Relaxed structures from a DFT study of these cases:
- a Si dangling bond (backed by three O) with added OH near the interface of SiO2 on Si(001)
- a Si dangling bond (backed by three O) near the interface of SiO2 on Si(001)

They can include metastable forms and reference structures, such as a clean host or a free molecule. Learned potentials proposed many of the starting structures, and made any amorphous part.

A periodic cell (H6O87Si166), relaxed in r2SCAN:
259
Lattice="12.1738 0 0 0 12.1738 0 -0.3008 0.1299 29.8115" pbc="T T T"
O 0.98 8.324 0.004
O 5.982 6.067 0.102
Si 9.369 11.247 0.108
O 3.82 1.386 0.21
Si 2.473 8.948 0.414
Si 2.27 0.92 0.541
O 10.427 10.086 0.477
Si 4.494 5.548 0.641
Si 11.741 7.675 0.636
Si 7.124 10.563 0.626
Si 5.3 1.919 0.695
Si 11.917 3.906 0.732
Si 7.47 6.614 0.671
Si 9.569 3.281 0.894
O 9.886 0.303 1.01
Si 2.33 10.98 1.687
Si 3.528 7.335 1.829
Si 6.122 0.076 1.922
Si 1.123 2.43 1.949
Si 7.212 8.586 1.931
Si 10.916 9.43 1.923
Si 8.421 4.962 2.035
Si 12.111 5.865 1.985
Si 4.831 3.731 2.07
Si 9.669 1.391 2.218
Si 4.182 11.558 3.149
Si 5.334 8.006 3.243
Si 0.521 10.415 3.167
Si 2.927 3.136 3.316
Si 1.772 6.636 3.263
Si 9.047 9.09 3.33
Si 7.811 0.685 3.433
Si 11.589 1.778 3.449
Si 6.651 4.28 3.411
Si 10.255 5.551 3.387
Si 1.129 8.545 4.545
Si 3.55 1.216 4.564
Si 5.998 6.174 4.644
Si 4.757 9.8 4.631
Si 10.88 3.674 4.694
Si 2.369 4.912 4.725
Si 8.446 10.957 4.67
Si -0.045 12.106 4.726
Si 7.209 2.477 4.789
Si 9.656 7.339 4.76
Si 1.783 0.605 6.021
Si 5.335 1.831 6.023
Si 0.524 4.301 6.049
Si 4.205 5.525 6.041
Si 11.525 7.967 6.021
Si 2.933 9.152 5.974
Si 6.599 10.365 6.013
Si 10.264 11.553 6.049
Si 9.068 3.067 6.08
Si 7.805 6.731 6.061
Si 9.67 1.224 7.401
Si 1.143 2.45 7.372
Si 4.777 3.672 7.384
Si 8.43 4.898 7.415
Si -0.073 6.13 7.393
Si 3.568 7.349 7.38
Si 7.206 8.555 7.411
Si 10.88 9.751 7.421
Si 2.359 10.961 7.384
Si 5.987 12.19 7.381
Si 7.822 0.633 8.737
Si 11.494 1.852 8.748
Si 2.956 3.074 8.743
Si 1.753 6.721 8.75
Si 6.599 4.268 8.761
Si 10.27 5.516 8.751
Si 5.388 7.934 8.769
Si 9.043 9.139 8.775
Si 0.53 10.389 8.761
Si 4.172 11.568 8.751
Si -0.078 0.047 10.122
Si 3.559 1.24 10.095
Si 7.23 2.454 10.117
Si 10.894 3.688 10.111
Si 2.369 4.894 10.115
Si 5.984 6.088 10.135
Si 9.634 7.298 10.139
Si 1.12 8.542 10.096
Si 4.783 9.759 10.12
Si 8.432 10.99 10.104
Si 2.945 9.131 11.446
Si 1.743 0.655 11.487
Si 5.388 1.84 11.45
Si 9.057 3.098 11.471
Si 0.563 4.272 11.477
Si 4.166 5.491 11.523
Si 7.81 6.672 11.513
Si 11.475 7.918 11.462
Si 6.607 10.388 11.466
Si 10.254 11.618 11.46
Si 9.672 1.291 12.824
Si -0.039 6.095 12.819
Si 7.182 8.541 12.795
Si 10.826 9.757 12.773
Si 2.328 10.953 12.774
Si 5.99 12.215 12.831
Si 1.182 2.478 12.897
Si 4.803 3.634 12.853
Si 8.438 4.858 12.926
Si 3.526 7.342 12.86
Si 8.985 9.188 14.128
Si 0.494 10.314 14.093
Si 4.136 11.544 14.137
Si 7.821 0.74 14.165
Si 11.488 1.895 14.213
Si 10.348 5.504 14.196
Si 5.366 7.972 14.174
Si 3.048 3.007 14.291
Si 6.569 4.219 14.29
Si 1.731 6.692 14.26
Si 8.364 11.059 15.442
Si -0.108 12.144 15.416
Si 5.968 6.16 15.504
Si 9.713 7.394 15.451
Si 3.585 1.094 15.629
Si 10.914 3.7 15.643
Si 2.503 4.886 15.609
Si 1.044 8.541 15.572
Si 4.767 9.775 15.561
Si 7.137 2.379 15.756
Si 7.936 6.582 16.669
Si 10.274 11.436 16.728
Si 1.764 0.106 16.803
Si 2.821 9.356 16.834
Si 6.437 10.917 16.785
Si 8.876 3.539 16.892
Si 0.674 4.321 16.926
Si 11.243 8.461 16.901
Si 5.526 1.031 17.012
Si 4.299 5.569 17.036
O 8.275 5.049 17.137
O 10.723 9.956 17.27
O 2.316 10.828 17.321
O 0.381 5.79 17.573
H 4.791 4.347 17.74
H 10.03 0.155 17.892
O 7.841 7.606 17.939
O 1.239 0.796 18.177
O 1.033 3.379 18.213
O 3.061 8.423 18.177
O 6.891 10.152 18.182
O 9.214 3.082 18.433
O 11.335 7.84 18.413
Si 4.139 7.305 18.67
Si 11.688 6.327 18.823
Si 7.028 8.672 18.832
Si 1.576 2.103 19.044
O 10.349 5.449 18.952
O 5.532 8.079 18.985
Si 4.579 1.325 19.212
O 3.188 2.199 19.228
Si 9.661 4.136 19.59
O 4.253 12.011 19.809
O 5.605 2.104 20.2
O 0.38 6.268 20.167
O 3.71 6.736 20.162
O 7.829 8.822 20.226
O 8.399 4.636 20.439
O 0.791 1.989 20.453
O 10.762 3.42 20.493
O 1.994 10.88 20.61
O 6.074 5.737 20.79
H 2.441 7.859 21.018
H 1.672 10.042 20.972
O 10.591 0.88 21.138
O 8.003 1.487 21.077
O 8.709 11.161 21.135
Si 3.447 11.368 21.082
Si 11.541 2.201 21.181
Si 4.718 6.366 21.406
Si 6.545 2.026 21.512
Si 7.264 4.926 21.524
Si 8.134 9.707 21.546
Si 0.539 6.954 21.614
O 1.681 8.111 21.565
Si 9.111 0.457 21.652
O 4.254 10.119 21.718
O 11.338 7.662 22.046
O 6.706 3.522 22.111
O 3.35 0.356 22.209
O 5.071 7.706 22.224
O 4.022 5.244 22.333
O 6.755 9.81 22.368
O 9.229 9.051 22.514
O 5.873 1.069 22.644
O 0.877 5.741 22.624
Si 5.261 9.263 22.623
O 11.787 2.662 22.715
O 7.769 5.839 22.765
Si 4.344 1.13 23.21
O 3.911 2.683 23.175
O 9.961 4.569 23.186
Si 10.409 8.238 23.223
O 9.033 0.56 23.269
Si 3.894 4.228 23.588
Si 11.01 3.526 23.84
Si 8.954 5.65 23.853
O 9.749 7.033 24.089
Si 1.109 5.335 24.164
O 11.313 9.137 24.228
O 4.991 9.427 24.22
O 2.471 4.502 24.294
O 11.307 0.236 24.457
Si 9.863 0.948 24.592
O 4.256 0.448 24.684
O -0.085 4.372 24.697
O 5.06 4.507 24.684
O 10.128 2.534 24.759
O 1.174 6.687 25.029
O 1.709 11.981 24.969
O 4.804 7.046 25.146
O 8.393 5.114 25.262
Si 5.443 8.496 25.472
O 7.071 8.476 25.614
Si 0.229 12.155 25.604
Si 11.192 9.372 25.837
Si 3.099 12.272 25.763
O 9.077 0.457 25.893
Si 4.953 5.611 25.866
O 9.597 9.414 26.086
O -0.24 10.749 26.301
Si 1.136 7.38 26.486
O 2.274 8.53 26.518
O 0.322 1.316 26.561
O 11.877 8.131 26.642
Si 8.084 9.259 26.618
O 2.918 1.392 26.731
Si 7.759 5.072 26.741
O 3.334 11.005 26.736
O 3.684 5.235 26.772
O 6.288 5.74 26.756
O 7.47 10.75 26.799
O 4.834 8.965 26.901
O 7.471 3.549 27.18
Si 8.287 12.095 27.175
Si 3.341 9.482 27.27
Si 1.564 1.922 27.457
O 1.751 3.543 27.616
O 1.394 6.203 27.589
O 7.274 1.03 27.751
Si 2.482 4.998 27.814
O 8.742 5.877 27.753
O 8.184 8.477 28.027
Si 7.291 2.511 28.399
O 9.33 11.724 28.354
Si 8.748 7.151 28.791
O 1.276 1.202 28.882
O 3.033 9.39 28.858
H -0.157 4.276 29.135
O 5.897 2.607 29.236
H 6.037 10.477 29.193
O 8.566 2.789 29.346
O 3.162 5.149 29.279
O 10.278 7.418 29.323

A periodic cell (H6O87Si166), relaxed in r2SCAN:
259
Lattice="12.1738 0 0 0 12.1738 0 -0.3008 0.1299 29.8115" pbc="T T T"
O 0.977 8.325 0.007
O 5.979 6.066 0.107
Si 9.368 11.246 0.113
O 3.819 1.386 0.216
Si 2.471 8.95 0.412
Si 2.269 0.918 0.542
O 10.426 10.086 0.482
Si 4.491 5.546 0.644
Si 11.738 7.675 0.638
Si 7.123 10.563 0.632
Si 5.297 1.919 0.702
Si 11.914 3.907 0.735
Si 7.467 6.613 0.676
Si 9.567 3.28 0.898
O 9.885 0.301 1.016
Si 2.329 10.98 1.69
Si 3.526 7.336 1.829
Si 6.121 0.076 1.928
Si 1.122 2.431 1.95
Si 7.21 8.586 1.936
Si 10.915 9.429 1.928
Si 8.42 4.962 2.04
Si 12.109 5.866 1.989
Si 4.829 3.732 2.077
Si 9.669 1.39 2.223
Si 5.331 8.007 3.246
Si 0.52 10.416 3.17
Si 4.181 11.559 3.153
Si 2.924 3.138 3.319
Si 1.771 6.639 3.265
Si 9.046 9.091 3.335
Si 7.81 0.687 3.438
Si 6.649 4.282 3.417
Si 10.253 5.553 3.391
Si 11.588 1.781 3.453
Si 1.128 8.548 4.548
Si 3.55 1.219 4.568
Si 5.997 6.177 4.648
Si 4.756 9.802 4.635
Si 10.881 3.677 4.698
Si 2.369 4.915 4.728
Si 8.445 10.959 4.674
Si -0.045 12.109 4.729
Si 7.209 2.479 4.794
Si 9.655 7.341 4.765
Si 1.783 0.609 6.024
Si 5.335 1.834 6.027
Si 4.205 5.528 6.046
Si 11.524 7.97 6.026
Si 2.932 9.156 5.979
Si 6.598 10.368 6.018
Si 9.068 3.072 6.085
Si 0.524 4.305 6.053
Si 7.803 6.735 6.066
Si 10.263 11.556 6.052
Si 9.67 1.228 7.404
Si 1.144 2.454 7.375
Si 4.778 3.676 7.389
Si 8.43 4.903 7.42
Si -0.072 6.134 7.398
Si 3.567 7.354 7.385
Si 7.205 8.559 7.417
Si 10.879 9.755 7.425
Si 2.358 10.965 7.388
Si 5.986 12.194 7.386
Si 7.822 0.639 8.741
Si 11.494 1.857 8.749
Si 2.957 3.079 8.747
Si 6.601 4.272 8.765
Si 10.27 5.523 8.757
Si 1.753 6.726 8.755
Si 5.387 7.94 8.776
Si 9.041 9.146 8.779
Si 0.53 10.394 8.764
Si 4.172 11.573 8.755
Si -0.077 0.053 10.124
Si 3.561 1.246 10.1
Si 7.231 2.458 10.122
Si 10.895 3.691 10.112
Si 2.371 4.899 10.12
Si 5.984 6.093 10.139
Si 9.635 7.307 10.144
Si 1.121 8.55 10.1
Si 4.783 9.767 10.127
Si 8.432 10.998 10.109
Si 1.743 0.662 11.489
Si 5.389 1.846 11.457
Si 9.061 3.103 11.475
Si 0.563 4.277 11.479
Si 4.168 5.493 11.53
Si 7.811 6.681 11.514
Si 11.476 7.931 11.467
Si 2.945 9.138 11.453
Si 6.607 10.399 11.473
Si 10.255 11.628 11.464
Si 9.676 1.298 12.834
Si -0.04 6.103 12.815
Si 7.183 8.55 12.798
Si 10.828 9.772 12.781
Si 2.328 10.963 12.779
Si 5.992 12.226 12.844
Si 1.181 2.484 12.899
Si 4.803 3.635 12.863
Si 8.44 4.866 12.923
Si 3.53 7.346 12.863
Si 8.984 9.201 14.131
Si 0.496 10.334 14.105
Si 4.135 11.551 14.146
Si 7.826 0.752 14.179
Si 11.491 1.909 14.223
Si 10.345 5.52 14.191
Si 5.371 7.978 14.178
Si 3.042 3.01 14.299
Si 6.578 4.226 14.29
Si 1.732 6.69 14.254
Si -0.105 12.165 15.442
Si 5.974 6.162 15.502
Si 9.71 7.406 15.45
Si 8.361 11.066 15.453
Si 3.584 1.099 15.645
Si 10.913 3.725 15.639
Si 2.499 4.889 15.613
Si 1.046 8.541 15.556
Si 4.769 9.781 15.566
Si 7.153 2.4 15.769
Si 7.934 6.6 16.673
Si 10.272 11.439 16.737
Si 1.774 0.091 16.832
Si 2.824 9.332 16.825
Si 6.433 10.928 16.798
Si 8.893 3.568 16.912
Si 0.672 4.316 16.93
Si 11.252 8.462 16.892
Si 5.535 1.053 17.01
Si 4.303 5.571 17.025
O 8.297 5.079 17.163
O 10.743 9.961 17.268
O 2.298 10.795 17.344
O 0.415 5.756 17.642
H 4.793 4.339 17.715
H 10.027 0.145 17.911
O 7.828 7.636 17.928
O 1.006 3.283 18.154
O 3.048 8.399 18.163
O 6.873 10.169 18.2
O 1.3 0.696 18.282
O 9.259 3.125 18.448
O 11.365 7.849 18.4
Si 4.126 7.285 18.674
Si 7.005 8.682 18.839
Si 11.738 6.359 18.875
O 10.392 5.495 19.047
O 5.511 8.087 18.979
Si 1.581 2.083 19.061
Si 4.595 1.358 19.203
O 3.191 2.216 19.24
Si 9.68 4.168 19.627
H 1.672 11.096 19.76
O 4.282 12.028 19.785
O 3.718 6.644 20.115
O 5.614 2.132 20.196
O 0.473 6.393 20.188
O 7.815 8.821 20.228
O 0.787 1.986 20.467
O 10.767 3.426 20.528
O 8.396 4.641 20.457
O 2.046 10.783 20.591
O 6.061 5.723 20.82
O 10.589 0.875 21.143
O 7.995 1.47 21.072
O 8.715 11.147 21.146
Si 3.479 11.382 21.056
Si 11.537 2.199 21.205
Si 4.68 6.359 21.395
H 1.789 8.871 21.394
Si 6.546 2.026 21.515
Si 7.257 4.926 21.544
Si 8.124 9.696 21.555
Si 9.106 0.448 21.657
Si 0.585 6.983 21.686
O 4.252 10.146 21.73
O 1.785 8.037 21.883
O 11.322 7.638 22.038
O 6.721 3.51 22.133
O 3.32 0.366 22.176
O 5.056 7.71 22.191
O 4.001 5.247 22.35
O 6.742 9.808 22.369
O 9.214 9.03 22.521
O 5.847 1.057 22.621
O 0.849 5.707 22.643
Si 5.247 9.252 22.616
O 11.784 2.64 22.741
O 7.77 5.835 22.786
Si 4.32 1.128 23.191
O 3.897 2.68 23.165
O 9.962 4.556 23.201
Si 10.406 8.222 23.221
O 9.021 0.562 23.271
Si 3.88 4.224 23.594
Si 11.004 3.512 23.863
Si 8.958 5.641 23.866
O 9.754 7.023 24.103
Si 1.098 5.314 24.181
O 11.305 9.129 24.226
O 4.979 9.411 24.215
O 2.461 4.481 24.314
O 11.287 0.223 24.467
Si 9.846 0.939 24.601
O 4.231 0.433 24.658
O -0.091 4.348 24.726
O 5.049 4.488 24.693
O 10.115 2.523 24.777
O 1.163 6.668 25.042
O 1.69 11.974 24.961
O 4.806 7.031 25.144
O 8.4 5.104 25.276
Si 5.435 8.484 25.466
O 7.063 8.471 25.613
Si 0.215 12.144 25.608
Si 3.084 12.261 25.75
Si 11.183 9.361 25.835
O 9.052 0.446 25.896
Si 4.95 5.598 25.869
O 9.588 9.41 26.086
O -0.247 10.737 26.305
Si 1.124 7.369 26.493
O 2.26 8.52 26.523
O 0.314 1.305 26.565
O 11.864 8.121 26.645
Si 8.076 9.251 26.618
O 2.91 1.383 26.718
Si 7.757 5.061 26.75
O 3.324 10.995 26.721
O 3.681 5.234 26.781
O 6.285 5.726 26.76
O 7.458 10.738 26.813
O 4.823 8.954 26.896
O 7.469 3.536 27.185
Si 8.274 12.085 27.184
Si 3.331 9.475 27.264
Si 1.561 1.914 27.453
O 1.751 3.535 27.619
O 1.387 6.196 27.602
O 7.264 1.02 27.767
Si 2.477 4.992 27.82
O 8.736 5.862 27.768
O 8.179 8.464 28.025
Si 7.287 2.504 28.407
O 9.326 11.72 28.359
Si 8.744 7.144 28.795
O 1.28 1.194 28.881
O 3.028 9.393 28.855
H -0.16 4.278 29.138
O 5.894 2.609 29.244
H 6.035 10.477 29.2
O 3.158 5.141 29.286
O 10.274 7.415 29.328
O 8.562 2.783 29.354

A periodic cell (H6O87Si166), relaxed in HSE06:
259
Lattice="12.1738 0 0 0 12.1738 0 -0.3008 0.1299 29.8115" pbc="T T T"
O 0.973 8.33 0.034
O 5.983 6.079 0.131
Si 9.374 11.261 0.131
O 3.824 1.377 0.252
Si 2.467 8.956 0.422
O 10.436 10.113 0.512
Si 2.273 0.92 0.566
Si 4.493 5.556 0.648
Si 5.303 1.915 0.72
Si 7.469 6.623 0.695
Si 11.732 7.684 0.656
Si 7.132 10.57 0.654
Si 11.912 3.912 0.766
Si 9.567 3.294 0.928
O 9.871 0.327 1.022
Si 2.331 10.982 1.707
Si 3.525 7.342 1.836
Si 6.124 0.077 1.949
Si 10.917 9.438 1.946
Si 1.123 2.434 1.969
Si 12.107 5.876 2.006
Si 7.212 8.594 1.954
Si 4.829 3.739 2.079
Si 8.42 4.976 2.062
Si 9.665 1.4 2.24
Si 0.525 10.418 3.186
Si 4.182 11.56 3.164
Si 2.927 3.144 3.327
Si 1.773 6.645 3.274
Si 5.33 8.012 3.253
Si 9.047 9.095 3.349
Si 6.646 4.288 3.425
Si 10.254 5.562 3.407
Si 7.811 0.69 3.455
Si 11.59 1.781 3.463
Si 3.551 1.223 4.571
Si 1.132 8.55 4.557
Si 4.756 9.804 4.643
Si 10.881 3.68 4.701
Si 2.37 4.92 4.733
Si 5.995 6.183 4.652
Si 8.446 10.962 4.685
Si -0.044 12.11 4.738
Si 7.207 2.486 4.801
Si 9.657 7.348 4.778
Si 1.785 0.614 6.025
Si 5.333 1.838 6.028
Si 4.205 5.534 6.048
Si 11.528 7.975 6.03
Si 2.933 9.159 5.984
Si 6.597 10.37 6.022
Si 9.069 3.078 6.085
Si 0.524 4.309 6.052
Si 7.802 6.74 6.068
Si 10.264 11.559 6.058
Si 9.669 1.233 7.401
Si 1.145 2.458 7.37
Si 4.778 3.68 7.385
Si 8.431 4.907 7.417
Si -0.071 6.138 7.395
Si 3.568 7.357 7.385
Si 7.205 8.562 7.417
Si 10.88 9.759 7.426
Si 2.359 10.97 7.386
Si 5.986 12.198 7.383
Si 7.821 0.643 8.733
Si 11.494 1.862 8.741
Si 2.957 3.082 8.74
Si 10.271 5.527 8.749
Si 1.753 6.729 8.75
Si 4.172 11.578 8.749
Si 6.601 4.275 8.758
Si 5.387 7.943 8.772
Si 9.042 9.149 8.774
Si 0.53 10.4 8.759
Si -0.078 0.06 10.114
Si 3.56 1.251 10.09
Si 7.231 2.462 10.112
Si 10.895 3.695 10.101
Si 2.371 4.901 10.109
Si 5.984 6.095 10.129
Si 9.635 7.309 10.133
Si 1.121 8.553 10.089
Si 4.782 9.772 10.116
Si 8.432 11.003 10.098
Si 5.389 1.85 11.442
Si 2.944 9.141 11.437
Si 10.254 11.635 11.449
Si 1.742 0.668 11.474
Si 9.06 3.106 11.459
Si 0.563 4.279 11.464
Si 4.168 5.495 11.515
Si 7.811 6.681 11.5
Si 11.476 7.935 11.451
Si 6.607 10.405 11.457
Si 5.994 0.058 12.825
Si 9.675 1.303 12.817
Si 4.801 3.638 12.846
Si -0.041 6.105 12.793
Si 3.529 7.349 12.841
Si 7.183 8.554 12.772
Si 10.829 9.777 12.759
Si 2.326 10.967 12.756
Si 1.181 2.487 12.884
Si 8.438 4.866 12.906
Si 5.371 7.981 14.147
Si 8.983 9.208 14.101
Si 0.496 10.336 14.08
Si 4.133 11.557 14.117
Si 7.825 0.759 14.16
Si 11.49 1.911 14.204
Si 10.346 5.521 14.166
Si 1.731 6.692 14.227
Si 3.04 3.014 14.28
Si 6.576 4.226 14.27
Si 9.709 7.412 15.411
Si 8.363 11.07 15.424
Si -0.105 12.164 15.416
Si 5.973 6.167 15.47
Si 1.05 8.542 15.526
Si 4.769 9.787 15.526
Si 3.583 1.099 15.618
Si 10.912 3.728 15.616
Si 2.496 4.897 15.589
Si 7.146 2.402 15.751
Si 7.934 6.609 16.635
Si 10.275 11.432 16.709
Si 1.777 0.086 16.803
Si 2.832 9.331 16.79
Si 6.43 10.932 16.758
Si 8.888 3.579 16.884
Si 0.673 4.314 16.908
Si 11.253 8.457 16.852
Si 5.527 1.045 16.986
Si 4.305 5.573 16.991
O 8.299 5.09 17.118
O 10.748 9.954 17.226
O 2.306 10.793 17.302
O 0.414 5.738 17.642
H 4.793 4.336 17.671
H 10.033 0.13 17.888
O 7.832 7.65 17.885
O 1.022 3.264 18.109
O 3.068 8.396 18.12
O 6.86 10.169 18.156
O 1.305 0.687 18.253
O 9.242 3.142 18.421
O 11.358 7.839 18.355
Si 4.139 7.283 18.641
Si 7.009 8.688 18.8
Si 11.729 6.361 18.857
O 5.524 8.079 18.946
Si 1.582 2.072 19.031
O 10.386 5.497 19.039
Si 4.587 1.335 19.191
O 3.19 2.202 19.22
Si 9.672 4.17 19.607
H 1.644 11.107 19.805
O 4.257 12.017 19.787
O 3.736 6.641 20.081
O 5.62 2.092 20.178
O 0.454 6.418 20.174
O 7.82 8.841 20.185
O 0.775 1.98 20.429
O 10.757 3.41 20.492
O 8.4 4.64 20.452
O 2.034 10.781 20.62
O 6.077 5.736 20.814
O 10.583 0.871 21.134
O 7.989 1.451 21.088
Si 3.472 11.38 21.071
Si 11.53 2.194 21.177
O 8.72 11.141 21.153
Si 4.684 6.357 21.37
H 1.747 8.921 21.383
Si 6.538 2.011 21.505
Si 7.258 4.918 21.535
Si 8.12 9.689 21.529
Si 9.109 0.439 21.663
Si 0.576 7.01 21.668
O 4.248 10.151 21.742
O 1.764 8.074 21.847
O 11.315 7.65 22.036
O 6.707 3.502 22.097
O 3.319 0.366 22.186
O 5.033 7.705 22.18
O 4.008 5.234 22.311
O 6.734 9.786 22.335
O 9.197 9.01 22.497
O 5.837 1.064 22.625
O 0.859 5.74 22.622
Si 5.243 9.242 22.609
O 11.781 2.644 22.707
O 7.763 5.8 22.795
Si 4.314 1.135 23.199
O 3.89 2.684 23.168
O 9.964 4.552 23.2
Si 10.387 8.22 23.211
O 9.042 0.554 23.277
Si 3.884 4.234 23.569
Si 11.017 3.511 23.84
Si 8.957 5.627 23.868
O 9.738 7.018 24.085
Si 1.106 5.331 24.154
O 11.271 9.13 24.224
O 4.998 9.397 24.209
O 2.47 4.508 24.284
O 11.299 0.229 24.483
Si 9.86 0.942 24.606
O 4.224 0.447 24.668
O -0.072 4.35 24.687
O 5.051 4.508 24.664
O 10.137 2.524 24.763
O 1.167 6.673 25.03
O 1.692 11.979 24.976
O 4.805 7.038 25.17
O 8.421 5.099 25.288
Si 5.436 8.49 25.479
O 7.059 8.487 25.642
Si 0.22 12.138 25.625
Si 11.178 9.353 25.834
Si 3.083 12.268 25.762
O 9.067 0.461 25.905
Si 4.953 5.591 25.861
O 9.591 9.398 26.11
O -0.248 10.726 26.3
Si 1.132 7.365 26.481
O 2.261 8.52 26.528
O 0.322 1.288 26.596
O 11.872 8.114 26.63
Si 8.079 9.26 26.641
O 2.912 1.382 26.736
O 6.291 5.712 26.743
O 3.316 11 26.729
Si 7.766 5.063 26.756
O 3.695 5.198 26.774
O 7.479 10.753 26.826
O 4.814 8.971 26.898
O 7.481 3.545 27.21
Si 8.295 12.098 27.197
Si 3.322 9.481 27.271
Si 1.566 1.91 27.475
O 1.756 3.531 27.637
O 1.405 6.188 27.58
O 7.291 1.034 27.78
Si 2.491 4.986 27.816
O 8.728 5.881 27.776
O 8.176 8.476 28.048
Si 7.298 2.513 28.428
O 9.335 11.728 28.376
Si 8.741 7.154 28.809
O 1.292 1.2 28.905
O 3.014 9.399 28.86
H -0.167 4.277 29.167
H 6.042 10.485 29.226
O 5.903 2.593 29.263
O 3.172 5.161 29.278
O 8.56 2.811 29.383
O 10.266 7.424 29.35
